Relaxed structures from a DFT study of Ruddlesden-Popper Sr2TiO4 with 2 La for Sr and 2 Na for Sr in 4 formula units; lowest arrangement found, stress-free

They can include metastable forms, forms that only their symmetry keeps from distorting, and reference structures, such as a clean host or a free molecule. Many lattices were held, and may come from another functional. Learned potentials proposed many of the starting structures, and made any amorphous part.

A crystal, started in the Ruddlesden–Popper n = 1 structure (LaNaSr2Ti2O8), loosely relaxed in PBEsol with the lattice free:
{"group": "P2_1", "cell": {"a": 5.435, "b": 5.422, "c": 12.529, "beta": 90.06}, "sites": [["La", "2a", 0.4878, 0.9914, 0.8905], ["Na", "2a", 0.4974, 0.5033, 0.4024], ["O", "2a", 0.0138, 0.5118, 0.407], ["O", "2a", 0.0286, 0.9914, 0.9095], ["O", "2a", 0.2488, 0.2471, 0.2446], ["O", "2a", 0.2493, 0.2548, 0.7529], ["O", "2a", 0.2521, 0.7495, 0.7453], ["O", "2a", 0.2541, 0.7491, 0.2372], ["O", "2a", 0.4844, 0.9883, 0.4095], ["O", "2a", 0.4877, 0.5255, 0.9257], ["Sr", "2a", 0.0006, 0.5008, 0.6], ["Sr", "2a", 0.0025, 0.5023, 0.8954], ["Ti", "2a", 0.0025, 0.5009, 0.2581], ["Ti", "2a", 0.4989, 0.9985, 0.2671]]}

A crystal, started in the Ruddlesden–Popper n = 1 structure (2 La, 2 Na, 16 O, 4 Sr and 4 Ti atoms), loosely relaxed in PBEsol with the lattice free:
28
Lattice="3.8303 3.8311 -0.0011 3.845 -3.8457 0.0059 -0.0078 0.0114 -12.5446" pbc="T T T"
O 5.761 -0.022 -12.502
Ti 3.821 0.018 -12.443
Ti 0.003 0.017 -12.342
Sr 5.753 -1.913 -10.669
Na 1.908 -1.887 -10.606
O 0.093 -0.037 -10.555
O 3.749 0.032 -10.577
O 5.711 -1.828 -8.261
Na 7.651 0.004 -8.178
O 5.788 1.826 -8.223
Sr 3.829 0.003 -8.15
Ti 5.756 -1.916 -6.433
Ti 5.761 1.9 -6.408
O 1.916 0.018 -6.316
O 3.815 1.9 -6.265
O 3.848 -1.91 -6.163
O 5.77 -0.015 -6.114
La 0.075 -0.039 -4.509
Sr 3.82 0.006 -4.449
O 1.798 -1.756 -4.238
O 1.92 1.825 -4.117
O 7.558 -0.015 -2.194
O 3.977 -0.1 -2.002
La 5.735 -1.847 -1.795
Sr 5.758 1.902 -1.793
O 1.911 0.055 -0.155
O 3.791 1.924 -0.1
O 3.879 -1.934 -0.013

A crystal, started in the Ruddlesden–Popper n = 1 structure (LaNaSr2Ti2O8), loosely relaxed in PBEsol with the lattice free:
{"group": "P2_1/m", "cell": {"a": 5.43, "b": 5.425, "c": 12.558, "beta": 90.21}, "sites": [["La", "2e", 0.4838, 0.25, 0.3934], ["Na", "2e", 0.0034, 0.25, 0.9041], ["O", "2e", 0.0162, 0.75, 0.9052], ["O", "2e", 0.0361, 0.25, 0.4121], ["O", "2e", 0.4807, 0.25, 0.9084], ["O", "2e", 0.4858, 0.75, 0.4216], ["O", "4f", 0.2552, 0.002, 0.2489], ["O", "4f", 0.2585, 0.5052, 0.7392], ["Sr", "2e", 0.002, 0.75, 0.3929], ["Sr", "2e", 0.4986, 0.25, 0.101], ["Ti", "2e", 0.0038, 0.75, 0.7606], ["Ti", "2e", 0.4998, 0.25, 0.7627]]}

A crystal, started in the Ruddlesden–Popper n = 1 structure (LaNaSr2Ti2O8), loosely relaxed in PBEsol with the lattice free:
{"group": "Pc", "cell": {"a": 5.412, "b": 12.575, "c": 5.432, "beta": 90.03}, "sites": [["La", "2a", 0.4831, 0.1068, 0.5042], ["Na", "2a", 0.9911, 0.4045, 0.0022], ["O", "2a", 0.0105, 0.0884, 0.5047], ["O", "2a", 0.2493, 0.2492, 0.7468], ["O", "2a", 0.2501, 0.2448, 0.2515], ["O", "2a", 0.4908, 0.0775, 0.9853], ["O", "2a", 0.4998, 0.4088, 0.005], ["O", "2a", 0.7345, 0.2405, 0.2539], ["O", "2a", 0.7359, 0.2452, 0.745], ["O", "2a", 0.9906, 0.4048, 0.4905], ["Sr", "2a", 0.4935, 0.3988, 0.4991], ["Sr", "2a", 0.9932, 0.1068, 0.9978], ["Ti", "2a", 0.4932, 0.2632, 0.9999], ["Ti", "2a", 0.9915, 0.2598, 0.4986]]}

A crystal, started in the Ruddlesden–Popper n = 1 structure (LaNaSr2Ti2O8), relaxed in PBEsol with the lattice free:
{"group": "Cmm2", "cell": {"a": 7.682, "b": 7.687, "c": 12.491}, "sites": [["La", "4e", 0, 0.2382, 0.8595], ["Na", "4e", 0, 0.2564, 0.1548], ["O", "2a", 0, 0, 0.009], ["O", "2a", 0, 0, 0.5083], ["O", "2b", 0, 0.5, 0.499], ["O", "2b", 0, 0.5, 0.9798], ["O", "4c", 0.25, 0.25, 0.5037], ["O", "4c", 0.25, 0.25, 0.9932], ["O", "4d", 0.2189, 0, 0.8362], ["O", "4d", 0.2264, 0.5, 0.1606], ["O", "4e", 0, 0.2419, 0.3462], ["O", "4e", 0, 0.2586, 0.6694], ["Sr", "4d", 0.2483, 0.5, 0.6455], ["Sr", "4d", 0.25, 0, 0.3523], ["Ti", "4d", 0.2478, 0.5, 0.0192], ["Ti", "4e", 0, 0.2495, 0.4973]]}

A crystal, started in the Ruddlesden–Popper n = 1 structure (LaNaSr2Ti2O8), relaxed in r2SCAN+rVV10 with the lattice free:
{"group": "Cmm2", "cell": {"a": 7.681, "b": 7.683, "c": 12.551}, "sites": [["La", "4e", 0, 0.2415, 0.8594], ["Na", "4e", 0, 0.2579, 0.1542], ["O", "2a", 0, 0, 0.0076], ["O", "2a", 0, 0, 0.5061], ["O", "2b", 0, 0.5, 0.4999], ["O", "2b", 0, 0.5, 0.9839], ["O", "4c", 0.25, 0.25, 0.503], ["O", "4c", 0.25, 0.25, 0.9949], ["O", "4d", 0.2267, 0, 0.8367], ["O", "4d", 0.2285, 0.5, 0.1612], ["O", "4e", 0, 0.2446, 0.3456], ["O", "4e", 0, 0.2559, 0.6689], ["Sr", "4d", 0.2491, 0.5, 0.6452], ["Sr", "4d", 0.2498, 0.5, 0.3514], ["Ti", "4d", 0.2483, 0.5, 0.0206], ["Ti", "4e", 0, 0.2496, 0.4962]]}

A crystal, started in the Ruddlesden–Popper n = 1 structure (LaNaSr2Ti2O8), relaxed in LDA with the lattice free:
{"group": "Cmm2", "cell": {"a": 7.607, "b": 7.611, "c": 12.371}, "sites": [["La", "4e", 0, 0.24, 0.8595], ["Na", "4e", 0, 0.2595, 0.1559], ["O", "2a", 0, 0, 0.0084], ["O", "2a", 0, 0, 0.5077], ["O", "2b", 0, 0.5, 0.4992], ["O", "2b", 0, 0.5, 0.9807], ["O", "4c", 0.25, 0.25, 0.5035], ["O", "4c", 0.25, 0.25, 0.9935], ["O", "4d", 0.2227, 0, 0.8364], ["O", "4d", 0.2245, 0.5, 0.1616], ["O", "4e", 0, 0.2423, 0.3451], ["O", "4e", 0, 0.2577, 0.6687], ["Sr", "4d", 0.2485, 0.5, 0.645], ["Sr", "4d", 0.2498, 0, 0.3522], ["Ti", "4d", 0.2479, 0.5, 0.0197], ["Ti", "4e", 0, 0.2495, 0.497]]}
